Relaxed structures from a DFT study of these cases:
- Ti vacancy in Ti5Si3 (P63/mcm)
- Si on Ti's site in Ti5Si3 (P63/mcm)
- Si vacancy in Ti5Si3 (P63/mcm)
- Ti on Si's site in Ti5Si3 (P63/mcm)
- interstitial Ti in Ti5Si3 (P63/mcm)
- Ti on Si's site paired with interstitial Si in Ti5Si3 (P63/mcm)

They can include metastable forms and reference structures, such as a clean host or a free molecule. Learned potentials proposed many of the starting structures, and made any amorphous part.

A periodic cell (Si55Ti89), relaxed in r2SCAN:
144
Lattice="0 -12.8936 0 11.1662 -6.4468 0 0 0 15.3351" pbc="T T T"
Ti 0 -8.595 0
Ti 3.722 -2.149 0.003
Ti 7.444 -8.596 0.087
Si 9.706 -16.813 1.286
Si 5.987 -15.423 1.288
Ti 8.375 -14.501 1.269
Si 2.92 -12.891 1.288
Ti 5.592 -12.896 1.283
Si 10.363 -12.892 1.286
Ti 0.927 -11.283 1.269
Ti 8.381 -11.284 1.281
Si 5.965 -10.381 1.262
Si 2.264 -8.975 1.286
Si 9.731 -8.984 1.261
Ti 4.648 -8.062 1.281
Ti 1.864 -6.449 1.269
Si 6.638 -6.421 1.261
Ti 9.304 -6.44 1.281
Ti 4.646 -4.841 1.283
Si 2.26 -3.919 1.288
Ti 0.928 -1.603 1.283
Ti 3.75 -10.729 2.556
Ti 11.139 -10.729 2.556
Ti 0 -8.596 2.555
Si 7.445 -8.595 2.556
Ti 7.444 -4.329 2.556
Ti 3.722 -2.149 2.557
Ti 10.242 -17.735 3.829
Si 8.902 -15.423 3.824
Ti 6.514 -14.501 3.843
Ti 1.858 -12.895 3.843
Si 4.525 -12.892 3.826
Ti 9.296 -12.896 3.829
Ti 6.507 -11.284 3.831
Si 1.462 -10.366 3.824
Ti 10.24 -8.063 3.831
Ti 2.794 -8.049 3.829
Si 0.802 -6.444 3.824
Ti 5.584 -6.44 3.831
Ti 2.795 -4.836 3.843
Si 5.183 -3.92 3.826
Si 1.458 -2.528 3.826
Si 8.924 -10.381 3.851
Si 5.158 -8.984 3.85
Si 8.251 -6.421 3.851
Ti 7.444 -8.595 5.024
Ti 7.441 -17.177 5.117
Ti 3.712 -10.754 5.117
Ti 0 -8.595 5.109
Ti 0.014 -4.302 5.117
Ti 3.722 -2.149 5.112
Si 9.711 -16.815 6.392
Si 5.984 -15.417 6.396
Ti 8.374 -14.506 6.387
Si 2.916 -12.896 6.395
Ti 5.587 -12.888 6.385
Si 10.359 -12.895 6.392
Ti 0.932 -11.282 6.387
Ti 8.375 -11.277 6.369
Si 5.99 -10.357 6.374
Si 2.263 -8.97 6.392
Si 9.697 -8.974 6.374
Ti 4.657 -8.06 6.368
Si 6.646 -6.455 6.374
Ti 1.861 -6.445 6.387
Ti 9.301 -6.449 6.369
Ti 4.655 -4.841 6.385
Si 2.267 -3.92 6.396
Ti 0.924 -1.611 6.386
Ti 7.444 -8.595 7.647
Ti 3.728 -10.743 7.667
Ti 11.162 -10.74 7.667
Ti 0 -8.596 7.665
Ti 7.443 -4.304 7.667
Ti 3.722 -2.149 7.67
Ti 10.239 -17.733 8.944
Si 8.903 -15.424 8.945
Ti 6.514 -14.508 8.946
Ti 1.864 -12.892 8.946
Si 4.53 -12.893 8.947
Ti 9.3 -12.894 8.945
Ti 6.514 -11.278 8.941
Si 1.463 -10.365 8.945
Si 8.897 -10.364 8.936
Si 5.186 -8.969 8.936
Ti 2.794 -8.053 8.944
Ti 10.233 -8.06 8.941
Si 8.25 -6.453 8.936
Si 0.802 -6.444 8.945
Ti 5.587 -6.448 8.941
Ti 2.789 -4.833 8.946
Si 5.18 -3.922 8.947
Si 1.457 -2.524 8.947
Ti 3.729 -10.74 10.223
Ti 11.159 -10.74 10.223
Ti 0 -8.595 10.222
Ti 7.444 -8.595 10.223
Ti 7.444 -4.306 10.223
Ti 3.722 -2.149 10.225
Si 9.709 -16.816 11.5
Si 5.986 -15.424 11.502
Ti 8.375 -14.508 11.501
Si 2.921 -12.891 11.502
Ti 5.589 -12.894 11.503
Si 10.359 -12.893 11.5
Ti 0.933 -11.28 11.501
Ti 8.375 -11.278 11.506
Si 5.992 -10.364 11.511
Si 2.265 -8.971 11.5
Si 9.703 -8.969 11.511
Ti 4.656 -8.06 11.506
Si 6.639 -6.453 11.511
Ti 1.859 -6.445 11.501
Ti 9.302 -6.448 11.506
Ti 4.649 -4.839 11.502
Si 2.26 -3.918 11.502
Ti 0.929 -1.606 11.502
Ti 3.727 -10.74 12.78
Ti 11.16 -10.743 12.78
Ti 0 -8.595 12.777
Ti 7.444 -8.595 12.8
Ti 7.446 -4.304 12.78
Ti 3.722 -2.149 12.782
Ti 10.233 -17.735 14.061
Si 8.904 -15.417 14.052
Ti 6.515 -14.506 14.06
Ti 1.862 -12.892 14.06
Si 4.53 -12.895 14.055
Ti 9.301 -12.888 14.062
Ti 6.514 -11.277 14.078
Si 1.456 -10.367 14.052
Si 8.899 -10.357 14.073
Si 5.192 -8.975 14.073
Ti 2.799 -8.057 14.061
Ti 10.232 -8.06 14.078
Si 8.243 -6.455 14.074
Si 0.807 -6.449 14.051
Ti 5.587 -6.449 14.078
Ti 2.79 -4.835 14.06
Si 5.178 -3.921 14.055
Si 1.459 -2.523 14.055
Ti 7.447 -17.177 15.33
Ti 3.709 -10.749 15.33
Ti 0.011 -4.307 15.33

A periodic cell (Si55Ti89), relaxed in r2SCAN:
144
Lattice="0 -12.8936 0 11.1662 -6.4468 0 0 0 15.3351" pbc="T T T"
Ti 7.442 -17.186 0.007
Ti 3.721 -10.745 0.003
Ti 7.442 -8.601 0.007
Ti 3.721 -2.148 0.003
Si 10.413 -12.893 1.124
Si 9.706 -16.805 1.28
Si 5.992 -15.404 1.285
Ti 8.385 -14.47 1.29
Si 2.9 -12.893 1.28
Ti 5.54 -12.893 1.259
Ti 0.924 -11.278 1.276
Ti 8.385 -11.316 1.29
Si 5.992 -10.382 1.285
Si 2.264 -8.974 1.292
Si 9.706 -8.981 1.28
Ti 4.661 -8.066 1.281
Ti 1.869 -6.447 1.312
Si 6.646 -6.446 1.288
Ti 9.309 -6.447 1.288
Ti 4.661 -4.826 1.281
Si 2.264 -3.919 1.292
Ti 0.924 -1.615 1.276
Ti 11.16 -14.989 2.547
Ti 11.16 -10.798 2.547
Ti 7.452 -17.173 2.559
Ti 3.724 -15.036 2.558
Ti 3.724 -10.751 2.558
Ti 7.452 -8.614 2.559
Ti 10.234 -17.725 3.834
Si 8.927 -15.435 3.833
Ti 6.543 -14.465 3.834
Ti 1.848 -12.893 3.833
Si 4.521 -12.893 3.834
Ti 6.543 -11.322 3.834
Si 8.927 -10.351 3.833
Si 1.451 -10.347 3.833
Si 5.195 -8.991 3.834
Ti 2.813 -8.063 3.834
Ti 10.234 -8.061 3.834
Si 0.867 -6.447 3.836
Ti 5.584 -6.447 3.834
Si 8.242 -6.446 3.834
Ti 2.813 -4.83 3.834
Si 5.195 -3.902 3.834
Si 1.451 -2.546 3.833
Si 9.219 -12.893 3.857
Ti 7.452 -17.173 5.109
Ti 3.724 -15.036 5.11
Ti 11.161 -14.992 5.12
Ti 3.724 -10.75 5.11
Ti 11.161 -10.794 5.12
Ti 7.452 -8.614 5.109
Si 9.706 -16.806 6.388
Si 5.992 -15.405 6.383
Ti 8.385 -14.472 6.378
Si 2.9 -12.893 6.387
Ti 5.54 -12.893 6.41
Ti 0.924 -11.278 6.39
Ti 8.385 -11.315 6.377
Si 5.992 -10.382 6.383
Si 2.265 -8.974 6.378
Si 9.706 -8.981 6.388
Ti 4.661 -8.066 6.387
Ti 1.869 -6.447 6.358
Si 6.646 -6.447 6.379
Ti 9.309 -6.447 6.38
Ti 4.661 -4.827 6.387
Si 2.265 -3.919 6.378
Ti 0.924 -1.615 6.39
Si 10.413 -12.893 6.538
Ti 7.442 -17.186 7.661
Ti 3.721 -10.745 7.665
Ti 0.005 -8.624 7.669
Ti 7.442 -8.601 7.661
Ti 0.004 -4.269 7.669
Ti 3.721 -2.148 7.665
Ti 10.237 -17.73 8.944
Si 8.901 -15.421 8.939
Ti 6.512 -14.506 8.943
Ti 1.861 -12.893 8.946
Ti 6.512 -11.28 8.943
Si 8.901 -10.366 8.939
Si 5.179 -8.972 8.945
Ti 2.788 -8.056 8.946
Ti 10.237 -8.056 8.944
Si 0.784 -6.447 8.899
Ti 5.583 -6.447 8.938
Si 8.247 -6.447 8.939
Ti 2.788 -4.837 8.946
Si 5.179 -3.921 8.945
Si 4.527 -12.893 8.955
Ti 9.295 -12.893 8.981
Si 1.461 -10.37 8.954
Si 1.461 -2.523 8.954
Ti 3.723 -10.743 10.224
Ti -0.001 -8.59 10.224
Ti 7.445 -8.594 10.221
Ti -0.001 -4.303 10.224
Ti 7.445 -4.299 10.221
Ti 3.723 -2.15 10.224
Si 9.708 -16.815 11.501
Si 5.986 -15.422 11.502
Ti 8.374 -14.508 11.501
Si 2.92 -12.893 11.501
Ti 5.588 -12.893 11.502
Si 10.354 -12.893 11.5
Ti 0.932 -11.284 11.501
Ti 8.374 -11.278 11.501
Si 5.986 -10.365 11.502
Si 2.261 -8.971 11.502
Si 9.708 -8.972 11.501
Ti 4.651 -8.057 11.502
Ti 1.855 -6.447 11.501
Si 6.638 -6.447 11.501
Ti 9.302 -6.447 11.502
Ti 4.651 -4.836 11.501
Si 2.261 -3.922 11.502
Ti 0.932 -1.609 11.501
Ti 3.723 -10.743 12.779
Ti -0.001 -8.589 12.778
Ti 7.445 -8.594 12.782
Ti -0.001 -4.304 12.778
Ti 7.445 -4.299 12.782
Ti 3.723 -2.15 12.779
Si 4.527 -12.893 14.049
Ti 9.296 -12.893 14.019
Si 1.461 -10.37 14.047
Si 1.461 -2.523 14.047
Ti 10.237 -17.73 14.059
Si 8.901 -15.421 14.064
Ti 6.512 -14.506 14.06
Ti 1.861 -12.893 14.056
Ti 6.512 -11.28 14.06
Si 8.901 -10.366 14.064
Si 5.179 -8.972 14.058
Ti 2.787 -8.056 14.057
Ti 10.237 -8.056 14.059
Si 0.784 -6.447 14.105
Ti 5.583 -6.447 14.064
Si 8.247 -6.447 14.064
Ti 2.788 -4.837 14.057
Si 5.179 -3.921 14.058
Ti 0.005 -8.625 15.333
Ti 0.005 -4.268 15.333

A periodic cell (Si53Ti91), relaxed in r2SCAN:
144
Lattice="0 -12.8936 0 11.1662 -6.4468 0 0 0 15.3351" pbc="T T T"
Ti 1.901 -6.447 1.236
Si 9.703 -16.822 1.264
Si 5.984 -15.423 1.273
Ti 8.366 -14.513 1.265
Si 2.921 -12.894 1.277
Ti 5.597 -12.894 1.283
Ti 0.931 -11.287 1.275
Ti 8.366 -11.274 1.265
Si 5.984 -10.364 1.272
Si 2.272 -8.978 1.262
Si 9.703 -8.965 1.264
Ti 4.66 -8.06 1.266
Si 6.639 -6.447 1.266
Ti 9.305 -6.447 1.269
Ti 4.66 -4.834 1.266
Si 2.272 -3.915 1.262
Ti 0.931 -1.607 1.276
Si 10.382 -12.894 1.41
Ti 11.16 -15.09 2.545
Ti 11.16 -10.697 2.545
Ti 3.723 -10.742 2.552
Ti 7.438 -8.585 2.551
Ti 7.438 -4.309 2.551
Ti 3.722 -2.152 2.552
Ti 10.244 -17.734 3.833
Si 8.89 -15.444 3.833
Ti 6.5 -14.519 3.833
Ti 1.864 -12.894 3.833
Si 4.524 -12.894 3.833
Ti 9.096 -12.894 3.833
Ti 6.5 -11.268 3.833
Si 1.469 -10.373 3.833
Si 8.89 -10.343 3.833
Si 5.178 -8.967 3.833
Ti 10.244 -8.053 3.833
Ti 2.803 -8.007 3.833
Ti 0.671 -6.447 3.833
Ti 5.608 -6.447 3.833
Si 8.262 -6.447 3.833
Ti 2.803 -4.887 3.833
Si 5.178 -3.926 3.833
Si 1.469 -2.521 3.833
Ti 11.16 -15.09 5.121
Ti 3.723 -10.742 5.114
Ti 11.16 -10.697 5.122
Ti 7.438 -8.585 5.115
Ti 7.438 -4.309 5.116
Ti 3.723 -2.151 5.114
Si 10.382 -12.894 6.256
Si 9.703 -16.822 6.402
Si 5.984 -15.423 6.394
Ti 8.366 -14.513 6.401
Si 2.921 -12.894 6.389
Ti 5.597 -12.894 6.383
Ti 0.931 -11.287 6.391
Ti 8.366 -11.274 6.401
Si 5.984 -10.364 6.394
Si 2.272 -8.978 6.404
Si 9.703 -8.965 6.402
Ti 4.66 -8.06 6.4
Ti 1.9 -6.447 6.43
Si 6.639 -6.447 6.4
Ti 9.305 -6.447 6.397
Ti 4.66 -4.834 6.4
Si 2.272 -3.915 6.404
Ti 0.931 -1.607 6.391
Ti 3.727 -15.037 7.671
Ti 11.16 -15.028 7.672
Ti 11.16 -10.759 7.672
Ti 3.727 -10.75 7.671
Ti 7.443 -8.595 7.674
Ti 7.443 -4.299 7.674
Ti 10.237 -17.729 8.948
Si 8.903 -15.417 8.947
Ti 6.517 -14.5 8.947
Ti 1.862 -12.894 8.947
Si 4.528 -12.894 8.946
Ti 9.327 -12.894 8.912
Ti 6.517 -11.287 8.947
Si 1.46 -10.367 8.937
Si 8.903 -10.37 8.947
Si 5.183 -8.977 8.949
Ti 10.237 -8.058 8.948
Ti 5.578 -6.447 8.947
Si 5.183 -3.917 8.949
Si 1.46 -2.527 8.937
Ti 2.798 -8.063 8.955
Si 0.817 -6.447 8.964
Si 8.248 -6.447 8.951
Ti 2.798 -4.831 8.955
Ti 7.446 -17.188 10.226
Ti 3.722 -15.041 10.225
Ti 3.722 -10.746 10.225
Ti 0.003 -8.599 10.222
Ti 7.446 -8.599 10.226
Ti 0.003 -4.295 10.222
Si 9.71 -16.813 11.501
Si 5.987 -15.417 11.501
Ti 8.377 -14.502 11.501
Si 2.916 -12.894 11.501
Ti 5.58 -12.894 11.501
Si 10.367 -12.894 11.501
Ti 0.931 -11.283 11.501
Ti 8.377 -11.286 11.501
Si 5.987 -10.37 11.501
Si 2.266 -8.974 11.501
Si 9.71 -8.974 11.501
Ti 4.655 -8.06 11.501
Ti 1.869 -6.447 11.5
Si 6.642 -6.447 11.501
Ti 9.308 -6.447 11.501
Ti 4.655 -4.833 11.501
Si 2.266 -3.92 11.501
Ti 0.931 -1.611 11.501
Ti 7.446 -17.188 12.775
Ti 3.722 -15.041 12.776
Ti 3.722 -10.746 12.776
Ti 0.003 -8.599 12.78
Ti 7.446 -8.599 12.775
Ti 0.003 -4.295 12.78
Ti 2.798 -8.063 14.046
Si 0.817 -6.447 14.037
Si 8.248 -6.447 14.05
Ti 2.798 -4.831 14.046
Ti 10.237 -17.729 14.053
Si 8.903 -15.417 14.054
Ti 6.517 -14.5 14.055
Ti 1.862 -12.894 14.054
Si 4.528 -12.894 14.055
Ti 9.327 -12.894 14.09
Ti 6.517 -11.287 14.055
Si 1.46 -10.367 14.064
Si 8.903 -10.37 14.054
Si 5.183 -8.977 14.052
Ti 10.237 -8.058 14.054
Ti 5.578 -6.447 14.054
Si 5.183 -3.917 14.052
Si 1.46 -2.527 14.064
Ti 3.727 -15.037 15.33
Ti 11.16 -15.028 15.329
Ti 11.16 -10.759 15.329
Ti 3.727 -10.75 15.33
Ti 7.443 -8.595 15.327
Ti 7.443 -4.299 15.327
